Relaxed structures: amorphous Co85Zr8Nb7

A learned potential made each cell by melting and quenching, and DFT then relaxed it at 0 K.

A cell of the glass, with its volume free (85 Co, 7 Nb and 8 Zr atoms), relaxed in r2SCAN:
100
Lattice="10.6936 0 0 0 10.6936 0 0 0 10.6936" pbc="T T T"
Co 3.991 7.214 0.046
Nb 2.734 1.402 0.116
Co 0.597 3.257 0.135
Nb 2.79 4.589 0.067
Co 8.083 8.781 0.108
Co 5.071 0.527 0.616
Co 5.769 8.938 0.55
Co 6.678 6.814 0.742
Co 0.249 1.043 0.954
Co 6.79 3.663 1.117
Co 8.743 1.792 1.253
Co 9.192 4.112 1.349
Co 5.002 5.255 1.438
Co 3.408 9.271 1.434
Co 9.835 9.676 1.397
Co 7.373 10.549 1.399
Zr 9.517 6.785 1.487
Co 4.371 2.812 1.806
Co 0.889 5.076 1.885
Co 1.19 8.145 1.956
Co 1.967 2.644 2.141
Co 2.916 6.63 2.065
Co 6.321 1.675 2.263
Co 5.165 7.616 2.403
Co 1.454 10.394 2.546
Co 10.486 2.706 2.615
Co 3.507 0.878 2.661
Co 7.246 5.567 2.738
Co 3.181 4.53 2.822
Co 5.249 10.064 2.763
Nb 7.545 8.528 2.862
Co 8.036 2.82 3.304
Co 5.677 3.818 3.381
Nb 9.622 0.413 3.545
Co 9.714 4.804 3.516
Co 10.189 8.664 3.521
Co 7.236 0.131 3.893
Co 4.932 5.924 3.853
Co 0.853 6.692 3.884
Nb 3.216 8.279 4.018
Co 1.201 4.001 4.125
Co 1.289 1.43 4.253
Co 8.994 6.796 4.339
Co 3.215 2.863 4.441
Co 3.325 0.016 4.717
Zr 5.462 1.543 4.83
Co 2.808 5.706 4.818
Co 5.655 9.087 4.831
Co 9.959 2.772 4.915
Co 6.719 6.973 4.903
Co 1.193 9.556 4.929
Co 8.291 9.133 5.266
Zr 7.654 4.415 5.367
Co 8.169 1.405 5.649
Co 4.851 4.316 5.709
Co 10.42 8.059 5.849
Co 4.596 6.918 6.019
Co 10.309 0.473 6.122
Zr 0.043 5.303 6.089
Co 1.906 0.574 6.44
Co 1.081 2.705 6.399
Co 2.033 7.288 6.427
Co 8.475 6.852 6.639
Co 6.73 10.581 6.628
Co 3.611 2.145 6.656
Co 2.604 4.435 6.743
Co 6.412 2.745 6.924
Zr 3.962 9.332 6.903
Co 6.586 8.254 6.953
Co 9.253 2.861 7.182
Co 6.276 5.645 7.361
Co 1.02 9.316 7.492
Zr 8.997 9.518 7.82
Co 4.61 3.951 8.106
Co 8.86 4.957 8.101
Co 3.873 6.14 8.055
Co 10.554 7.11 8.105
Co 7.888 1.324 8.26
Co 0.436 3.87 8.421
Co 2.594 0.176 8.547
Co 1.696 5.75 8.528
Zr 5.039 1.231 8.584
Co 2.556 2.899 8.75
Zr 0.206 1.266 8.761
Co 5.281 7.793 8.819
Co 2.508 8.019 8.894
Co 6.931 3.612 8.973
Nb 7.798 7.106 9.088
Co 6.575 9.843 9.14
Co 9.065 2.985 9.812
Co 5.537 5.456 9.813
Co 4.061 9.633 9.83
Co 10.169 8.229 10.042
Co 10.329 5.394 10.065
Co 8.937 0.211 10.189
Co 4.901 3.154 10.331
Co 6.961 1.646 10.431
Co 7.962 5.136 10.436
Nb 1.357 9.667 10.528
Co 1.414 6.849 10.669

A cell of the glass, with its volume free (85 Co, 7 Nb and 8 Zr atoms), relaxed in r2SCAN:
100
Lattice="10.7009 0 0 0 10.7009 0 0 0 10.7009" pbc="T T T"
Zr 1.677 5.438 0.158
Co 7.781 7.96 0.205
Co 4.125 2.199 0.332
Co 3.984 6.742 0.275
Co 7.864 5.521 0.393
Co 9.891 7.038 0.481
Co 9.69 9.803 0.651
Co 1.349 8.097 0.859
Co 8.095 1.224 1.045
Co 10.504 1.734 1.293
Co 5.459 0.244 1.393
Zr 6.565 3.246 1.379
Co 1.175 10.292 1.483
Co 1.932 2.862 1.611
Co 3.764 4.382 1.589
Zr 9.855 4.451 1.68
Zr 5.977 6.757 1.855
Nb 3.634 8.957 1.859
Co 7.53 9.446 1.905
Co 3.144 0.795 2.013
Co 2.947 6.541 2.399
Co 0.582 6.613 2.573
Co 10.184 8.662 2.56
Co 8.639 6.883 2.65
Nb 9.415 0.305 3.043
Co 4.732 2.166 2.955
Co 1.729 4.546 3.145
Co 6.883 0.773 3.176
Co 8.592 2.652 3.228
Co 7.573 4.903 3.381
Co 5.747 9.371 3.404
Co 1.251 0.591 3.507
Co 0.177 2.772 3.586
Co 1.675 8.74 3.705
Zr 4.558 4.759 3.997
Co 4.12 7.77 4.07
Co 8.119 8.845 4.136
Co 10.178 5.111 4.156
Co 3.626 10.353 4.154
Co 6.609 2.915 4.371
Nb 2.668 2.329 4.452
Co 6.376 7.102 4.467
Co 10.261 7.483 4.596
Co 5.403 1.026 4.947
Co 10.343 9.843 4.879
Zr 1.94 6.29 5.039
Co 8.389 6.277 5.154
Co 8.888 3.616 5.428
Nb 8.197 0.877 5.608
Co 0.007 1.582 5.567
Co 6.555 4.86 5.644
Co 0.8 3.892 5.73
Co 1.721 10.604 5.689
Co 3.238 8.723 6.044
Zr 5.905 9.303 6.007
Co 4.576 6.577 6.078
Co 4.777 2.923 6.317
Co 0.872 8.374 6.313
Co 3.734 0.519 6.5
Co 10.343 5.851 6.629
Co 3.22 4.611 6.719
Nb 8.81 8.349 6.684
Co 2.37 2.495 6.885
Co 7.091 2.923 7.013
Co 6.732 6.895 7.03
Co 8.247 5.109 7.314
Co 5.802 0.961 7.44
Nb 10.377 10.481 7.439
Co 2.487 6.939 7.483
Co 5.515 4.95 7.712
Nb 9.602 2.801 7.771
Co 7.898 0.094 7.969
Co 1.188 4.618 8.044
Co 2.213 9.737 7.974
Co 4.666 7.572 8.2
Co 1.104 1.485 8.378
Co 4.545 9.808 8.378
Co 6.847 8.71 8.624
Co 3.471 1.241 8.71
Co 5.194 2.882 8.795
Zr 0.373 7.519 8.757
Co 3.58 5.543 8.904
Co 8.41 6.796 8.927
Co 7.27 4.25 9.229
Co 9.153 9.117 9.225
Co 7.371 1.884 9.289
Co 2.773 3.365 9.429
Co 9.851 5.049 9.419
Co 6.133 6.545 9.629
Co 2.867 8.194 9.668
Co 5.511 0.65 9.848
Co 9.682 0.907 9.805
Co 0.822 9.988 9.853
Co 0.457 3.145 10.059
Co 5.105 4.597 10.399
Co 3.315 10.329 10.443
Co 7.44 10.272 10.368
Co 8.905 3.109 10.457
Co 1.796 1.332 10.612
Co 5.387 8.838 10.55

A cell of the glass, with its volume free (85 Co, 7 Nb and 8 Zr atoms), relaxed in r2SCAN:
100
Lattice="10.6992 0 0 0 10.6992 0 0 0 10.6992" pbc="T T T"
Co 8.203 8.263 0.039
Co 2.184 0.658 0.202
Nb 0.877 2.965 0.176
Co 6.391 6.583 0.418
Co 7.882 10.547 0.42
Co 10.184 9.748 0.556
Co 7.6 2.126 0.871
Co 4.214 10.52 0.871
Co 4.824 4.776 0.956
Co 1.752 9.17 0.987
Co 10.229 7.418 1.119
Zr 3.985 7.693 1.444
Co 5.299 2.57 1.561
Co 7.572 4.429 1.602
Zr 2.375 4.9 1.606
Co 10.208 5.087 1.668
Co 6.243 0.432 1.872
Co 0.584 0.875 1.877
Co 9.548 2.747 1.938
Co 6.43 8.659 1.924
Co 8.071 6.651 2.098
Co 2.974 2.294 2.257
Co 8.708 8.952 2.338
Co 9.03 0.539 2.476
Co 1.23 7.078 2.466
Co 5.779 6.109 2.642
Co 2.566 0.072 2.742
Co 0.324 9.295 2.837
Co 4.717 9.837 3.142
Co 0.806 2.976 3.157
Co 4.851 4.081 3.298
Nb 7.129 2.556 3.44
Co 2.701 8.57 3.444
Co 9.358 4.205 3.698
Co 9.701 6.925 3.717
Co 4.785 1.368 3.803
Co 3.006 6.321 3.832
Co 7.155 10.447 3.872
Co 0.765 5.279 3.997
Co 5.097 7.678 4.067
Co 7.366 8.077 4.17
Co 0.634 0.44 4.337
Co 2.761 3.993 4.339
Co 2.572 1.804 4.645
Co 9.411 9.516 4.575
Co 8.997 1.234 4.738
Zr 7.113 5.413 4.719
Co 2.974 10.194 5.054
Zr 0.867 8.183 5.279
Co 5.416 9.693 5.337
Co 4.554 5.654 5.355
Co 6.632 1.356 5.598
Co 4.866 3.256 5.565
Co 8.353 3.393 5.682
Co 3.589 7.917 5.742
Nb 0.282 2.872 5.762
Co 9.86 5.254 5.816
Co 8.784 7.313 5.964
Zr 2.007 5.556 6.418
Co 6.087 7.349 6.395
Co 10.268 0.118 6.535
Nb 4.26 0.964 6.537
Zr 7.658 9.708 6.591
Co 1.679 0.836 6.735
Co 2.779 3.2 6.771
Co 8.525 1.543 7.093
Co 6.628 3.128 7.259
Co 10.166 8.696 7.341
Co 2.677 9.451 7.344
Co 7.672 5.538 7.375
Co 5.056 4.998 7.497
Co 4.975 9.197 7.563
Co 10.209 6.272 7.819
Co 3.86 7.144 7.916
Co 6.244 0.733 8.046
Co 8.999 3.792 8.032
Co 1.531 7.55 8.136
Co 0.65 4.009 8.174
Co 4.593 2.612 8.348
Co 8.228 7.778 8.32
Co 10.397 1.806 8.489
Co 2.106 2.051 8.723
Co 6.209 6.807 8.758
Co 9 10.203 8.96
Nb 0.947 10.265 9.015
Co 3.815 0.351 9.073
Nb 2.955 4.49 9.217
Co 7.92 1.761 9.282
Co 10.368 7.993 9.594
Co 3.242 8.841 9.677
Zr 6.316 3.986 9.785
Zr 5.939 9.271 9.897
Co 0.425 5.428 10.011
Co 4.283 6.352 10.011
Nb 8.656 5.918 10.08
Co 5.719 1.303 10.249
Co 9.164 3.56 10.364
Co 1.824 7.127 10.499
Co 3.635 2.503 10.633
Co 9.796 1.207 10.687

A cell of the glass, with its volume free (85 Co, 7 Nb and 8 Zr atoms), relaxed in r2SCAN:
100
Lattice="10.6909 0 0 0 10.6909 0 0 0 10.6909" pbc="T T T"
Co 5.366 9.944 0.035
Nb 10.491 5.96 0.082
Co 0.682 8.662 0.149
Co 7.937 5.363 0.352
Co 4.109 6.695 0.369
Co 2.963 8.8 0.372
Co 7.307 0.948 0.653
Co 9.568 10.194 0.711
Co 4.804 1.543 0.918
Co 7.331 9.255 1.14
Co 9.205 3.549 1.216
Nb 3.835 4.109 1.462
Co 1.913 6.206 1.495
Co 2.462 1.802 1.706
Co 6.283 3.151 1.665
Co 5.056 8.353 1.677
Co 8.19 7.275 1.806
Co 3.532 10.421 1.835
Co 10.671 1.622 1.934
Co 6.079 6.061 1.934
Co 1.03 4.139 2.048
Co 10.572 7.829 2.104
Co 0.94 10.218 2.209
Co 9.592 5.55 2.515
Co 8.292 1.696 2.693
Co 2.243 8.249 2.651
Zr 5.854 0.168 2.932
Co 3.922 6.513 2.86
Co 7.765 4.111 3.086
Nb 8.979 9.812 3.103
Co 10.093 3.366 3.445
Co 4.085 2.205 3.484
Co 6.732 8.381 3.453
Co 5.382 4.544 3.594
Co 1.467 2.147 3.779
Co 4.273 8.699 3.85
Co 0.747 6.18 3.85
Co 7.353 6.201 3.928
Nb 2.688 4.468 3.987
Co 9.257 7.454 4.125
Co 6.368 2.458 4.231
Co 10.135 0.976 4.316
Co 0.524 8.8 4.298
Zr 2.654 10.508 4.385
Co 7.614 0.42 4.925
Co 9.219 5.102 4.865
Co 2.414 7.416 5.022
Co 8.531 2.756 5.06
Zr 5.16 6.639 5.264
Co 6.938 4.477 5.523
Co 5.65 9.527 5.507
Co 4.949 1.011 5.635
Co 7.705 8.451 5.581
Co 2.666 2.097 5.899
Zr 0.421 3.499 5.925
Nb 4.534 3.681 5.92
Co 9.64 9.652 5.866
Co 0.749 0.67 6.226
Co 2.35 5.271 6.294
Nb 10.443 6.792 6.309
Co 7.816 6.361 6.525
Co 9.186 1.249 6.617
Co 3.81 8.546 6.626
Co 1.237 9.043 6.562
Co 8.967 4.279 7.124
Co 3.029 10.604 7.084
Zr 6.751 2.408 7.161
Co 7.504 10.275 7.156
Co 2.174 7.143 7.538
Co 6.192 8.043 7.578
Co 4.135 1.735 7.811
Co 8.553 8.278 7.906
Co 2.512 3.622 7.973
Co 5.289 10.239 7.954
Co 10.426 2.418 8.182
Zr 4.417 5.945 8.183
Co 0.553 5.112 8.338
Co 1.744 1.328 8.386
Co 6.92 4.981 8.444
Zr 10.179 10.264 8.642
Co 8.914 6.157 8.747
Co 0.113 7.666 8.687
Co 8.189 1.35 8.787
Co 1.97 9.274 8.803
Co 4.956 3.499 9.009
Co 4.209 8.405 9.081
Co 9.11 3.873 9.407
Co 5.781 1.241 9.497
Co 7.483 9.867 9.496
Co 3.502 0.087 9.644
Co 2.087 6.936 9.796
Co 2.918 4.822 9.941
Co 3.269 2.326 10.079
Nb 6.529 7.397 10.061
Co 7.129 3.092 10.185
Zr 0.93 3.162 10.417
Co 9.038 8.082 10.376
Co 9.478 1.635 10.6
Co 5.627 4.953 10.578
Co 1.293 0.406 10.653
